Relaxed crystal structures

BaPb2BrF5 (P4/nmm), relaxed in r2SCAN:
{"group": "P4/nmm", "origin": 2, "cell": {"a": 5.954, "c": 9.731}, "sites": [["Ba", "2a", 0.75, 0.25, 0], ["Pb", "2c", 0.25, 0.25, 0.2752], ["Pb", "2c", 0.25, 0.25, 0.6795], ["Br", "2b", 0.75, 0.25, 0.5], ["F", "2c", 0.25, 0.25, 0.0388], ["F", "8j", 0.0156, 0.0156, 0.8137]]}

BaSr(CO3)2 (Pmn21), relaxed in r2SCAN:
{"group": "Pmn2_1", "cell": {"a": 5.212, "b": 6.275, "c": 8.642}, "sites": [["Ba", "2a", 0, 0.505, 0.416], ["Sr", "2a", 0, 0.0064, 0.0835], ["C", "2a", 0, 0.6835, 0.7578], ["C", "2a", 0, 0.1532, 0.7421], ["O", "2a", 0, 0.6745, 0.9068], ["O", "2a", 0, 0.1443, 0.5935], ["O", "4b", 0.2141, 0.6831, 0.6831], ["O", "4b", 0.214, 0.1537, 0.817]]}

BaPbTi2O6 (P4mm), relaxed in r2SCAN:
{"group": "P4mm", "cell": {"a": 5.553, "c": 4.216}, "sites": [["Ba", "1a", 0, 0, 0], ["Pb", "1b", 0.5, 0.5, 0.9114], ["Ti", "2c", 0.5, 0, 0.4736], ["O", "2c", 0.5, 0, 0.052], ["O", "4d", 0.2504, 0.2504, 0.5409]]}

BaPbV2O6 (I4mm), relaxed in r2SCAN:
{"group": "I4mm", "cell": {"a": 5.43, "c": 9.241}, "sites": [["Ba", "2a", 0, 0, 0], ["Pb", "2a", 0, 0, 0.4538], ["V", "4b", 0, 0.5, 0.2454], ["O", "4b", 0, 0.5, 0.0655], ["O", "8c", 0.2452, 0.2452, 0.2977]]}

BaPbTi2O6 (P4mm), relaxed in r2SCAN:
{"group": "P4mm", "cell": {"a": 3.939, "c": 8.207}, "sites": [["Ba", "1a", 0, 0, 0], ["Pb", "1a", 0, 0, 0.492], ["Ti", "1b", 0.5, 0.5, 0.2525], ["Ti", "1b", 0.5, 0.5, 0.7393], ["O", "1b", 0.5, 0.5, 0.0314], ["O", "1b", 0.5, 0.5, 0.5192], ["O", "2c", 0.5, 0, 0.2758], ["O", "2c", 0.5, 0, 0.7665]]}

BaPbTi2O6 (Pmm2), relaxed in r2SCAN:
{"group": "Pmm2", "cell": {"a": 3.928, "b": 7.845, "c": 4.214}, "sites": [["Ba", "1a", 0, 0, 0], ["Pb", "1b", 0, 0.5, 0.9252], ["Ti", "2h", 0.5, 0.2517, 0.4774], ["O", "2h", 0.5, 0.2507, 0.0556], ["O", "2g", 0, 0.2533, 0.5451], ["O", "1c", 0.5, 0, 0.5281], ["O", "1d", 0.5, 0.5, 0.5623]]}

BaPb(CN2)2 (R-3m), relaxed in r2SCAN:
{"group": "R-3m", "cell": {"a": 4.141, "c": 30.568}, "sites": [["Ba", "3a", 0, 0, 0], ["Pb", "3b", 0, 0, 0.5], ["C", "6c", 0, 0, 0.2472], ["N", "6c", 0, 0, 0.2069], ["N", "6c", 0, 0, 0.2874]]}

BaPb2IF5 (P4/nmm), relaxed in r2SCAN:
{"group": "P4/nmm", "origin": 2, "cell": {"a": 6.05, "c": 10.006}, "sites": [["Ba", "2a", 0.75, 0.25, 0], ["Pb", "2c", 0.25, 0.25, 0.2629], ["Pb", "2c", 0.25, 0.25, 0.696], ["I", "2b", 0.75, 0.25, 0.5], ["F", "2c", 0.25, 0.25, 0.0344], ["F", "8j", 0.0141, 0.0141, 0.8222]]}
